Relaxed surfaces of MnGaV6 (R-3m)

Miller indices refer to the conventional cell with roughly a = 4.2 Å, c = 20.6 Å. A slab's termination, or an adsorbate's site, needn't be the most stable one. Unless it was free, the lattice is the bulk crystal's, which may come from another functional.

A (11-20) slab (10 Ga, 10 Mn and 60 V atoms), relaxed in RPBE:
80
Lattice="7.3329 0 0 -2.4443 13.8346 0 0 0 23.0273" pbc="T T F"
Ga 4.889 3.459 7.153
Ga 0 10.376 7.153
V 2.496 1.832 7.347
V 0.029 2.36 7.28
V 2.415 4.557 7.28
V -0.051 5.085 7.347
V 4.94 8.75 7.347
V 2.474 9.277 7.28
V 4.859 11.475 7.28
V 2.393 12.002 7.347
V 4.973 0.74 7.447
V 4.804 6.177 7.447
V 0.084 7.658 7.447
V -0.084 13.094 7.447
Mn 0 0 7.493
Mn 2.444 6.917 7.493
V 3.656 2.442 9.349
V 6.121 4.475 9.349
V -1.232 9.36 9.349
V 1.232 11.392 9.349
Mn 3.666 0 9.395
V 1.231 0.831 9.43
V 6.128 1.795 9.372
Ga 1.222 3.459 9.393
V 3.649 5.122 9.372
V 1.213 6.086 9.43
Mn -1.222 6.917 9.395
V 3.675 7.748 9.43
V 1.24 8.712 9.372
Ga 3.666 10.376 9.393
V -1.24 12.04 9.372
V 3.658 13.003 9.43
Mn 0 0 11.514
V 4.893 0.788 11.514
V 2.461 1.792 11.514
V 0.008 2.439 11.514
Ga 4.889 3.459 11.514
V 2.437 4.478 11.514
V -0.017 5.125 11.514
V 4.884 6.129 11.514
Mn 2.444 6.917 11.514
V 0.005 7.705 11.514
V 4.905 8.71 11.514
V 2.452 9.357 11.514
Ga 0 10.376 11.514
V 4.881 11.395 11.514
V 2.428 12.042 11.514
V -0.005 13.047 11.514
Mn 3.666 0 13.632
V 1.231 0.831 13.597
Ga 1.222 3.459 13.634
V 1.213 6.086 13.597
Mn -1.222 6.917 13.632
V 3.675 7.748 13.597
Ga 3.666 10.376 13.634
V 3.658 13.003 13.597
V 6.128 1.795 13.656
V 3.656 2.442 13.678
V 6.121 4.475 13.678
V 3.649 5.122 13.656
V 1.24 8.712 13.656
V -1.232 9.36 13.678
V 1.232 11.392 13.678
V -1.24 12.04 13.656
Mn 0 0 15.534
Mn 2.444 6.917 15.534
V 4.973 0.74 15.58
V 4.804 6.177 15.58
V 0.084 7.658 15.58
V -0.084 13.094 15.58
V 2.496 1.832 15.681
V 0.029 2.36 15.748
V 2.415 4.557 15.748
V -0.051 5.085 15.681
V 4.94 8.75 15.681
V 2.474 9.277 15.748
V 4.859 11.475 15.748
V 2.393 12.002 15.681
Ga 4.889 3.459 15.874
Ga 0 10.376 15.874

A (11-20) slab with CO added as an adsorbate (1 C, 10 Ga, 10 Mn, 1 O and 60 V atoms), relaxed in RPBE with the first 48 atoms held:
82
Lattice="7.3329 0 0 -2.4443 13.8346 0 0 0 23.0273" pbc="T T F"
Ga 4.889 3.459 5.903
Ga 0 10.376 5.903
V 0.029 2.36 6.03
V 2.415 4.557 6.03
V 2.474 9.277 6.03
V 4.859 11.475 6.03
V 2.496 1.832 6.097
V -0.051 5.085 6.097
V 4.94 8.75 6.097
V 2.393 12.002 6.097
Mn 0 0 6.243
V 4.973 0.74 6.197
V 4.804 6.177 6.197
Mn 2.444 6.917 6.243
V 0.084 7.658 6.197
V -0.084 13.094 6.197
Mn 3.666 0 8.145
V 6.128 1.795 8.122
V 3.656 2.442 8.099
Ga 1.222 3.459 8.143
V 6.121 4.475 8.099
V 3.649 5.122 8.122
Mn -1.222 6.917 8.145
V 1.24 8.712 8.122
V -1.232 9.36 8.099
Ga 3.666 10.376 8.143
V 1.232 11.392 8.099
V -1.24 12.04 8.122
V 1.231 0.831 8.18
V 1.213 6.086 8.18
V 3.675 7.748 8.18
V 3.658 13.003 8.18
Mn 0 0 10.264
V 4.893 0.788 10.264
V 2.461 1.792 10.264
V 0.008 2.439 10.264
Ga 4.889 3.459 10.264
V 2.437 4.478 10.264
V -0.017 5.125 10.264
V 4.884 6.129 10.264
Mn 2.444 6.917 10.264
V 0.005 7.705 10.264
V 4.905 8.71 10.264
V 2.452 9.357 10.264
Ga 0 10.376 10.264
V 4.881 11.395 10.264
V 2.428 12.042 10.264
V -0.005 13.047 10.264
V 3.671 7.744 12.346
V 3.67 13.003 12.344
Mn 3.672 0.008 12.392
V 1.234 0.814 12.373
V 6.128 1.795 12.388
V 3.659 2.428 12.423
Ga 1.227 3.465 12.377
V 6.122 4.479 12.417
V 3.656 5.117 12.399
V 1.21 6.104 12.367
Mn 6.106 6.915 12.381
V 1.237 8.711 12.396
V -1.232 9.35 12.429
Ga 3.668 10.374 12.387
V 1.235 11.396 12.432
V -1.239 12.034 12.395
Mn 0.086 0.013 14.292
V 5.085 0.764 14.322
V 4.761 6.161 14.318
Mn 2.389 6.933 14.295
V 0.054 7.686 14.34
V -0.061 13.018 14.324
V 4.926 8.751 14.44
V 2.409 11.996 14.43
V 0.025 2.443 14.529
V 2.418 4.516 14.547
V -0.111 5.168 14.498
V 2.471 9.26 14.488
V 4.872 11.494 14.487
V 2.576 1.732 14.605
Ga 4.883 3.46 14.571
Ga 0.001 10.36 14.639
C 1.642 2.932 15.733
O 0.839 3.971 15.963

A (11-20) slab with CO added as an adsorbate (1 C, 10 Ga, 10 Mn, 1 O and 60 V atoms), relaxed in RPBE with the first 48 atoms held:
82
Lattice="7.3329 0 0 -2.4443 13.8346 0 0 0 23.0273" pbc="T T F"
Ga 4.889 3.459 5.903
Ga 0 10.376 5.903
V 0.029 2.36 6.03
V 2.415 4.557 6.03
V 2.474 9.277 6.03
V 4.859 11.475 6.03
V 2.496 1.832 6.097
V -0.051 5.085 6.097
V 4.94 8.75 6.097
V 2.393 12.002 6.097
Mn 0 0 6.243
V 4.973 0.74 6.197
V 4.804 6.177 6.197
Mn 2.444 6.917 6.243
V 0.084 7.658 6.197
V -0.084 13.094 6.197
Mn 3.666 0 8.145
V 6.128 1.795 8.122
V 3.656 2.442 8.099
Ga 1.222 3.459 8.143
V 6.121 4.475 8.099
V 3.649 5.122 8.122
Mn -1.222 6.917 8.145
V 1.24 8.712 8.122
V -1.232 9.36 8.099
Ga 3.666 10.376 8.143
V 1.232 11.392 8.099
V -1.24 12.04 8.122
V 1.231 0.831 8.18
V 1.213 6.086 8.18
V 3.675 7.748 8.18
V 3.658 13.003 8.18
Mn 0 0 10.264
V 4.893 0.788 10.264
V 2.461 1.792 10.264
V 0.008 2.439 10.264
Ga 4.889 3.459 10.264
V 2.437 4.478 10.264
V -0.017 5.125 10.264
V 4.884 6.129 10.264
Mn 2.444 6.917 10.264
V 0.005 7.705 10.264
V 4.905 8.71 10.264
V 2.452 9.357 10.264
Ga 0 10.376 10.264
V 4.881 11.395 10.264
V 2.428 12.042 10.264
V -0.005 13.047 10.264
V 1.243 0.836 12.336
V 1.201 6.078 12.337
V 1.189 8.678 12.329
V 6.132 1.797 12.403
V 3.664 2.438 12.435
Ga 1.222 3.458 12.384
V 6.11 4.478 12.436
V 3.643 5.12 12.4
Mn 6.077 6.927 12.408
V 3.655 7.738 12.352
V -1.254 9.376 12.437
Ga 3.677 10.377 12.385
V 1.258 11.38 12.409
V -1.192 12.065 12.361
V 3.682 13.003 12.356
Mn 1.248 13.831 12.396
Mn 0.011 0.013 14.272
V 4.979 0.733 14.33
V 4.804 6.154 14.346
Mn 2.432 6.896 14.28
V 0.078 7.631 14.323
V -0.078 13.113 14.319
V 2.503 1.837 14.436
V -0.06 5.074 14.443
V 0.029 2.363 14.495
V 2.416 4.557 14.497
V 2.339 9.234 14.462
Ga 0.026 10.39 14.537
V 4.948 11.512 14.54
V 2.444 11.931 14.498
Ga 4.889 3.449 14.643
V 4.886 8.765 14.59
C 3.569 10.261 15.552
O 4.749 10.228 16.155

A (11-20) slab with CO added as an adsorbate (1 C, 10 Ga, 10 Mn, 1 O and 60 V atoms), relaxed in RPBE with the first 48 atoms held:
82
Lattice="7.3329 0 0 -2.4443 13.8346 0 0 0 23.0273" pbc="T T F"
Ga 4.889 3.459 5.903
Ga 0 10.376 5.903
V 0.029 2.36 6.03
V 2.415 4.557 6.03
V 2.474 9.277 6.03
V 4.859 11.475 6.03
V 2.496 1.832 6.097
V -0.051 5.085 6.097
V 4.94 8.75 6.097
V 2.393 12.002 6.097
Mn 0 0 6.243
V 4.973 0.74 6.197
V 4.804 6.177 6.197
Mn 2.444 6.917 6.243
V 0.084 7.658 6.197
V -0.084 13.094 6.197
Mn 3.666 0 8.145
V 6.128 1.795 8.122
V 3.656 2.442 8.099
Ga 1.222 3.459 8.143
V 6.121 4.475 8.099
V 3.649 5.122 8.122
Mn -1.222 6.917 8.145
V 1.24 8.712 8.122
V -1.232 9.36 8.099
Ga 3.666 10.376 8.143
V 1.232 11.392 8.099
V -1.24 12.04 8.122
V 1.231 0.831 8.18
V 1.213 6.086 8.18
V 3.675 7.748 8.18
V 3.658 13.003 8.18
Mn 0 0 10.264
V 4.893 0.788 10.264
V 2.461 1.792 10.264
V 0.008 2.439 10.264
Ga 4.889 3.459 10.264
V 2.437 4.478 10.264
V -0.017 5.125 10.264
V 4.884 6.129 10.264
Mn 2.444 6.917 10.264
V 0.005 7.705 10.264
V 4.905 8.71 10.264
V 2.452 9.357 10.264
Ga 0 10.376 10.264
V 4.881 11.395 10.264
V 2.428 12.042 10.264
V -0.005 13.047 10.264
V 1.228 0.804 12.308
V 1.215 6.082 12.344
V 3.674 7.746 12.341
V 3.622 12.991 12.313
Mn 3.671 -0.001 12.38
V 6.139 1.776 12.406
V 3.7 2.428 12.373
Ga 1.237 3.434 12.436
V 6.131 4.473 12.418
V 3.652 5.114 12.409
Mn 6.11 6.917 12.379
V 1.234 8.725 12.404
V -1.242 9.38 12.427
Ga 3.644 10.37 12.379
V 1.215 11.418 12.43
V -1.264 12.055 12.414
V 4.809 6.178 14.331
Mn 2.449 6.913 14.273
V 0.068 7.675 14.318
Mn 4.85 13.799 14.34
V 4.99 0.743 14.357
V -0.043 5.116 14.438
V 4.926 8.748 14.419
V 2.583 1.761 14.468
V 2.433 4.607 14.517
V 2.462 9.282 14.501
V 4.833 11.436 14.483
V 2.401 12.034 14.45
V -0.078 13.099 14.497
Ga 4.905 3.437 14.595
Ga -0.006 10.395 14.613
V 0.074 2.433 14.677
C 1.177 0.705 15.574
O 1.3 1.896 16.196
